Relaxed surfaces of CoLiTa4K6O12F6 (P-3m1)

Miller indices refer to the conventional cell with roughly a = 5.6 Å, c = 13.8 Å. A slab's termination, or an adsorbate's site, needn't be the most stable one. Unless it was free, the lattice is the bulk crystal's, which may come from another functional.

A (0001) slab (2 Co, 12 F, 12 K, 2 Li, 24 O and 8 Ta atoms), relaxed in r2SCAN+rVV10:
60
Lattice="5.5863 0 0 0 9.6757 0 0 0 29.4309" pbc="T T F"
Li 0 9.674 8.405
F 0 1.654 8.935
K 0 6.305 8.866
F 2.793 6.608 8.93
F 1.463 8.87 8.896
F 4.123 8.87 8.896
K 2.793 1.761 8.956
F 1.309 3.954 8.991
F 4.277 3.954 8.991
Ta 2.793 8.047 10.324
Ta 0 3.243 10.35
O 2.793 0.022 11.215
O 1.376 7.261 11.23
O 4.21 7.261 11.23
O 1.407 2.394 11.253
O 4.179 2.394 11.253
K 2.793 4.835 11.293
O 0 4.856 11.267
K 0 0.006 11.447
Ta 2.793 1.614 12.668
Ta 0 6.45 12.68
O 1.375 0.789 13.599
O 4.211 0.789 13.599
K 0 3.221 13.626
O 2.793 3.257 13.58
O 1.425 5.635 13.583
O 4.162 5.635 13.583
O 0 8.091 13.599
K 2.793 8.067 13.616
Co 0 0 14.725
Co 2.793 4.838 14.706
K 2.793 1.617 15.805
O 1.418 4.049 15.832
O 4.169 4.049 15.832
K 0 6.446 15.815
O 2.793 6.423 15.832
O 1.369 8.879 15.848
O 4.218 8.879 15.848
O 0 1.581 15.851
Ta 0 3.224 16.762
Ta 2.793 8.063 16.751
K 2.793 4.832 17.984
K 0 0.002 18.138
O 1.386 2.444 18.178
O 4.2 2.444 18.178
O 0 4.816 18.216
O 1.417 7.252 18.201
O 4.17 7.252 18.201
O 2.793 9.658 18.163
Ta 2.793 1.595 19.081
Ta 0 6.466 19.107
F 1.484 0.884 20.44
F 4.102 0.884 20.44
K 0 3.076 20.475
F 2.793 3.184 20.496
F 1.33 5.643 20.535
F 4.256 5.643 20.535
F 0 7.906 20.501
K 2.793 8.209 20.565
Li 2.793 4.84 21.026

A (0001) slab (1 Co, 6 F, 6 K, 1 Li, 12 O and 4 Ta atoms), relaxed in r2SCAN+rVV10 with the first 11 atoms held:
30
Lattice="5.5863 0 0 -2.7931 4.8379 0 0 0 28.3218" pbc="T T F"
Ta 2.793 1.613 12.677
O 1.371 0.792 13.59
O 4.215 0.792 13.59
K 0 3.225 13.623
O 2.793 3.255 13.59
Co 0 0 14.715
O 0 1.583 15.841
K 2.793 1.613 15.808
O -1.422 4.046 15.841
O 1.422 4.046 15.841
Ta 0 3.225 16.754
Li 0 0 8.418
F 0 1.704 8.764
F -1.318 3.986 8.764
F 1.318 3.986 8.764
K 2.793 1.613 8.958
Ta 0 3.225 10.277
O 2.793 0.019 11.12
O 1.413 2.409 11.12
O 4.173 2.409 11.12
K 0 0 11.531
O -1.383 2.427 18.081
O 1.383 2.427 18.081
O 0 4.822 18.081
K 0 0 18.222
Ta 2.793 1.613 19.064
F 1.471 0.849 20.345
F 4.115 0.849 20.345
F 2.793 3.139 20.345
K 0 3.225 20.615

A (11-20) slab (4 Co, 24 F, 24 K, 4 Li, 48 O and 16 Ta atoms), relaxed in r2SCAN+rVV10:
120
Lattice="9.6757 0 0 0 13.8709 0 0 0 26.7834" pbc="T T F"
K 6.372 1.102 7.352
K 3.304 12.769 7.352
O 3.836 1.335 7.773
O 5.839 12.536 7.773
O 7.294 3.377 7.885
O 2.382 10.494 7.885
F 5.679 5.741 7.997
F 3.996 8.13 7.997
K 9.599 3.364 9.053
Ta 6.41 4.294 9.134
Ta 3.266 9.577 9.134
K 0.077 10.507 9.053
F 8.06 5.733 9.225
K 3.34 5.93 9.182
K 6.336 7.941 9.182
F 1.616 8.138 9.225
O 1.495 1.116 9.276
O 4.735 3.427 9.26
O 4.94 10.444 9.26
O 8.18 12.755 9.276
Ta 3.274 1.926 9.377
Ta 6.402 11.945 9.377
Li 0 6.935 9.493
Co 0 0 9.599
O 2.327 3.526 10.392
O 7.349 10.345 10.392
O 8.764 1.215 10.472
O 0.911 12.656 10.472
F 0.87 5.776 10.565
F 5.676 5.757 10.62
F 4 8.114 10.62
F 8.806 8.095 10.565
O 7.23 3.514 10.695
O 2.445 10.357 10.695
O 4.029 1.053 10.777
O 5.647 12.818 10.777
Ta 1.589 4.363 11.911
Li 4.838 6.935 11.931
Ta 8.087 9.507 11.911
K 1.59 1.07 12.039
Ta 7.945 2.114 11.977
K 4.839 3.443 12.016
O 9.645 3.483 11.95
F 3.15 5.742 11.963
K 7.991 5.807 11.999
K 1.685 8.064 11.999
F 6.526 8.129 11.963
O 0.031 10.387 11.95
K 4.837 10.428 12.016
Ta 1.73 11.757 11.977
K 8.086 12.801 12.039
Co 4.838 0 12.107
O 6.366 1.154 12.08
O 3.309 12.716 12.08
F 0.834 5.762 13.227
F 8.842 8.109 13.227
O 8.872 1.13 13.307
O 2.429 3.438 13.291
O 7.246 10.433 13.291
O 0.803 12.74 13.307
O 4.035 1.13 13.476
O 7.267 3.438 13.492
O 2.408 10.433 13.492
O 5.641 12.74 13.476
F 5.672 5.762 13.557
F 4.004 8.109 13.557
Co 0 0 14.677
K 6.428 1.07 14.744
O 1.529 1.154 14.703
O 8.147 12.716 14.703
K 3.248 12.801 14.744
Ta 3.107 2.114 14.806
K 0.001 3.443 14.768
O 4.807 3.483 14.833
F 7.988 5.742 14.82
K 3.153 5.807 14.784
F 1.688 8.129 14.82
K 6.523 8.064 14.784
O 4.869 10.387 14.833
K 9.675 10.428 14.768
Ta 6.568 11.757 14.806
Ta 6.427 4.363 14.872
Li 0 6.935 14.853
Ta 3.249 9.507 14.872
O 8.866 1.053 16.007
O 0.809 12.818 16.007
O 2.392 3.514 16.088
O 7.283 10.357 16.088
F 0.838 5.757 16.163
F 5.708 5.776 16.219
F 3.968 8.095 16.219
F 8.838 8.114 16.163
O 3.926 1.215 16.311
O 5.749 12.656 16.311
O 7.165 3.526 16.391
O 2.511 10.345 16.391
Co 4.838 0 17.184
Li 4.838 6.935 17.29
Ta 8.112 1.926 17.407
Ta 1.564 11.945 17.407
O 6.333 1.116 17.507
O 9.573 3.427 17.523
O 0.102 10.444 17.523
O 3.342 12.755 17.507
Ta 1.572 4.294 17.65
F 3.222 5.733 17.559
K 8.178 5.93 17.601
K 1.498 7.941 17.601
F 6.454 8.138 17.559
Ta 8.103 9.577 17.65
K 4.761 3.364 17.73
K 4.915 10.507 17.73
F 0.841 5.741 18.786
F 8.834 8.13 18.786
O 2.456 3.377 18.898
O 7.22 10.494 18.898
O 8.674 1.335 19.01
O 1.002 12.536 19.01
K 1.534 1.102 19.432
K 8.142 12.769 19.432
